Relaxed structures: GaAs0.5Sb0.5/AlAs on AlAs0.99Sb0.01(110)

Each layer is strained to the substrate's lattice, and an alloy is one quasirandom cell.

Bulk GaAs0.5Sb0.5, strained in its (110) plane (8 As, 16 Ga and 8 Sb atoms), relaxed in r2SCAN+rVV10:
32
Lattice="8.0186 0 0 0 11.34 0 0 0 8.5124" pbc="T T T"
Ga 3.902 0.032 0.953
As 1.974 4.166 1.04
As 6.051 4.176 1.025
Ga 0.011 5.592 0.971
Sb 6.036 9.939 1.028
As 1.959 9.964 1.017
Ga 0.085 0.134 1.059
Ga 4.007 5.488 1.06
Ga 6.123 2.861 3.074
Ga 1.999 8.65 3.062
As 0.04 1.444 3.159
Sb 3.992 1.423 3.172
Ga 1.917 2.946 3.19
Sb 0.035 7.011 3.171
Sb 3.967 7.011 3.157
Ga 6.011 8.539 3.197
Ga 0.012 0.233 5.319
Sb 6.038 4.178 5.337
Ga 3.887 5.593 5.32
Sb 1.976 9.936 5.342
As 1.959 4.163 5.35
Ga 0.103 5.694 5.435
Sb 6.05 9.949 5.361
Ga 4.006 0.137 5.454
Ga 6.133 8.417 7.449
As 0.027 1.442 7.476
As 3.976 1.461 7.493
Ga 6.021 2.772 7.545
Ga 1.99 2.862 7.457
As 0.05 7.001 7.491
Sb 3.982 7.009 7.479
Ga 1.905 8.535 7.554

Bulk AlAs, strained in its (110) plane (AlAs), relaxed in r2SCAN+rVV10:
{"group": "Imm2", "cell": {"a": 4.004, "b": 4.009, "c": 5.67}, "sites": [["Al", "2a", 0, 0, 0.25], ["As", "2b", 0, 0.5, 0.5]]}

A superlattice of the two layers (32 Al, 48 As, 32 Ga and 16 Sb atoms), relaxed in r2SCAN:
128
Lattice="8.0186 0 0 0 11.34 0 0 0 33.0394" pbc="T T T"
Ga 3.913 0.046 0.985
As 1.99 4.212 1.038
As 6.032 4.22 0.99
Ga 0.005 5.625 0.967
Ga 4.007 5.593 0.964
Sb 6.028 9.926 1.041
As 1.977 9.95 0.99
Ga 0.082 0.12 1.088
Ga 6.114 2.901 3.049
As 0.043 1.485 3.149
Sb 3.965 7.031 3.13
Ga 2.002 8.676 3.055
Sb 3.989 1.457 3.182
Ga 1.927 2.994 3.193
Sb 0.042 7.031 3.179
Ga 6.012 8.549 3.217
Ga 0.01 0.272 5.31
Sb 6.042 4.203 5.325
Ga 3.887 5.612 5.297
Sb 1.97 9.968 5.333
As 1.959 4.187 5.361
Ga 0.106 5.72 5.442
Sb 6.054 9.979 5.368
Ga 4.005 0.162 5.458
As 0.026 1.467 7.473
As 3.981 1.484 7.498
Ga 6.023 2.802 7.537
Ga 1.993 2.881 7.465
As 0.049 7.033 7.496
Sb 3.982 7.039 7.456
Ga 6.133 8.451 7.46
Ga 1.906 8.566 7.546
Ga 3.903 0.058 9.474
As 6.049 4.209 9.53
Ga 0.012 5.62 9.489
As 1.96 9.988 9.526
Ga 0.081 0.154 9.566
As 1.978 4.199 9.553
Ga 4.007 5.525 9.559
Sb 6.033 9.955 9.568
Ga 6.121 2.892 11.579
Ga 1.999 8.675 11.573
As 0.04 1.481 11.652
Sb 3.989 1.455 11.691
Ga 1.918 2.983 11.706
Sb 0.04 7.03 11.698
Sb 3.963 7.03 11.671
Ga 6.012 8.552 11.742
Ga 0.005 0.271 13.8
Sb 6.041 4.201 13.845
Ga 3.891 5.614 13.839
Sb 1.968 9.969 13.844
As 1.953 4.191 13.879
Sb 6.055 9.977 13.898
Ga 4.007 0.158 13.967
Ga 0.093 5.733 13.977
As 0.014 1.43 15.973
As 3.992 1.443 16.029
Ga 1.996 2.858 15.965
Sb 3.997 7.048 15.989
As 0.026 7.051 16.038
Ga 6.119 8.514 16.043
Ga 1.914 8.555 16.046
Ga 6.017 2.799 16.05
Al 0.002 0.008 17.997
As 1.986 4.207 18.027
Al 0.005 5.637 18.038
As 6.027 9.932 18.032
Al 4.004 11.323 18.002
As 6.035 4.21 18.058
Al 4.008 5.562 18.132
As 1.989 9.94 18.051
As 4.012 1.387 20.02
As 8.016 1.384 20.031
Al 1.998 2.788 20.024
Al 6.021 2.795 20.049
As 8.016 7.071 20.025
Al 2.001 8.482 20.029
Al 6.017 8.491 20.022
As 4.011 7.073 20.056
As 2.006 4.228 22.017
As 6.012 4.232 22.037
Al 0 5.644 22.025
Al 4.008 5.649 22.049
As 2.007 9.894 22.036
As 6.012 9.896 22.03
Al 0.001 11.304 22.031
Al 4.009 11.313 22.025
As 0.001 1.393 24.03
As 4.008 1.395 24.024
Al 2.004 2.811 24.024
Al 6.015 2.809 24.035
As 0.001 7.059 24.028
As 4.008 7.061 24.048
Al 2.004 8.477 24.038
Al 6.014 8.474 24.027
As 2.004 4.221 26.034
As 6.015 4.223 26.039
Al 0.001 5.64 26.029
Al 4.009 5.637 26.04
As 2.003 9.901 26.036
As 6.015 9.902 26.016
Al 0 11.317 26.037
Al 4.009 11.315 26.025
As 4.011 1.386 28.031
Al 2.004 2.796 28.035
Al 6.014 2.805 28.041
As 4.011 7.068 28.029
As 8.017 7.067 28.024
Al 2.004 8.48 28.036
Al 6.014 8.485 28.012
As 8.016 1.384 28.051
As 2.007 4.226 30.025
As 6.011 4.232 30.037
Al 0.007 5.63 30.012
Al 4.001 5.641 30.02
As 2.007 9.894 30.045
As 6.012 9.896 30.014
Al 4.006 11.313 30.038
Al 0.003 11.307 30.063
As 0.013 1.424 32.047
As 3.995 1.43 32.012
Al 2 2.831 32.043
Al 6.018 2.807 32.038
As 0.022 7.041 32.008
As 3.988 7.043 32.025
Al 6.02 8.4 31.952
Al 1.998 8.482 32.05
